Relaxed crystal structures

Hf3Ni2Be7 (R-3m), relaxed in r2SCAN:
{"group": "R-3m", "cell": {"a": 4.69, "c": 22.398}, "sites": [["Hf", "3a", 0, 0, 0], ["Hf", "6c", 0, 0, 0.1425], ["Be", "3b", 0, 0, 0.5], ["Ni", "6c", 0, 0, 0.3336], ["Be", "18h", 0.5, 0.5, 0.0805]]}

Hf2NiBe3 (R-3m), relaxed in r2SCAN:
{"group": "R-3m", "cell": {"a": 4.779, "c": 11.627}, "sites": [["Hf", "6c", 0, 0, 0.3731], ["Ni", "3a", 0, 0, 0], ["Be", "9d", 0.5, 0, 0.5]]}

Hf3Co2Ni2Si4 (Imm2), relaxed in r2SCAN:
{"group": "Imm2", "cell": {"a": 3.781, "b": 12.532, "c": 6.377}, "sites": [["Hf", "2a", 0, 0, 0.5], ["Hf", "4d", 0, 0.1276, -0.0065], ["Co", "4d", 0, 0.3217, 0.2032], ["Ni", "4d", 0, 0.3248, 0.8034], ["Si", "4d", 0, 0.2155, 0.5057], ["Si", "2b", 0, 0.5, 0.6923], ["Si", "2b", 0, 0.5, 0.3019]]}

Hf3Fe2Ni2Si4 (Imm2), relaxed in r2SCAN:
{"group": "Imm2", "cell": {"a": 3.764, "b": 12.707, "c": 6.481}, "sites": [["Hf", "2a", 0, 0, 0.5], ["Hf", "4d", 0, 0.1262, 0.0006], ["Fe", "4d", 0, 0.3245, 0.2059], ["Ni", "4d", 0, 0.3266, 0.8062], ["Si", "4d", 0, 0.2173, 0.5015], ["Si", "2b", 0, 0.5, 0.6961], ["Si", "2b", 0, 0.5, 0.3092]]}

Hf3Ni4Be2Si2 (Immm), relaxed in r2SCAN:
{"group": "Immm", "cell": {"a": 12.453, "b": 6.408, "c": 3.635}, "sites": [["Hf", "2d", 0.5, 0, 0.5], ["Hf", "4e", 0.1333, 0, 0], ["Ni", "8n", 0.3233, 0.1959, 0], ["Be", "4f", 0.2153, 0.5, 0], ["Si", "4h", 0, 0.1904, 0.5]]}

Hf3Ni2Ru2Si4 (Imm2), relaxed in r2SCAN:
{"group": "Imm2", "cell": {"a": 3.786, "b": 12.806, "c": 6.668}, "sites": [["Hf", "2a", 0, 0, 0.5], ["Hf", "4d", 0, 0.1253, -0.0025], ["Ru", "4d", 0, 0.3252, 0.1919], ["Ni", "4d", 0, 0.3261, 0.7911], ["Si", "4d", 0, 0.2176, 0.4889], ["Si", "2b", 0, 0.5, 0.6907], ["Si", "2b", 0, 0.5, 0.3062]]}

Hf3VNi2Si4 (Cm), relaxed in r2SCAN:
{"group": "Cm", "cell": {"a": 9.759, "b": 3.737, "c": 9.153, "beta": 117.47}, "sites": [["V", "2a", 0, 0, 0.328], ["Hf", "2a", 0.0173, 0, 0.6787], ["Hf", "2a", 0.1984, 0, 0.1106], ["Hf", "2a", 0.8145, 0, 0.9017], ["Ni", "2a", 0.2909, 0, 0.6389], ["Ni", "2a", 0.7276, 0, 0.362], ["Si", "2a", 0.3728, 0, 0.435], ["Si", "2a", 0.6488, 0, 0.5612], ["Si", "2a", 0.489, 0, 0.1344], ["Si", "2a", 0.5224, 0, 0.8882]]}

Hf3TiNi2Si4 (Cm), relaxed in r2SCAN:
{"group": "Cm", "cell": {"a": 9.746, "b": 3.781, "c": 9.224, "beta": 117.75}, "sites": [["Ti", "2a", 0.003, 0, 0.331], ["Hf", "2a", 0.0139, 0, 0.6835], ["Hf", "2a", 0.1979, 0, 0.1122], ["Hf", "2a", 0.8156, 0, 0.9057], ["Ni", "2a", 0.289, 0, 0.6441], ["Ni", "2a", 0.7274, 0, 0.3678], ["Si", "2a", 0.3693, 0, 0.4386], ["Si", "2a", 0.6484, 0, 0.5685], ["Si", "2a", 0.4897, 0, 0.1341], ["Si", "2a", 0.5227, 0, 0.8905]]}

ScHf3Ni2Si4 (Cm), relaxed in r2SCAN:
{"group": "Cm", "cell": {"a": 9.627, "b": 3.896, "c": 9.391, "beta": 117.94}, "sites": [["Sc", "2a", 0.003, 0, 0.331], ["Hf", "2a", 0.0062, 0, 0.6826], ["Hf", "2a", 0.1899, 0, 0.1061], ["Hf", "2a", 0.8168, 0, 0.9045], ["Ni", "2a", 0.2838, 0, 0.6553], ["Ni", "2a", 0.7254, 0, 0.3602], ["Si", "2a", 0.3581, 0, 0.4433], ["Si", "2a", 0.6511, 0, 0.5719], ["Si", "2a", 0.4869, 0, 0.1261], ["Si", "2a", 0.5241, 0, 0.8868]]}
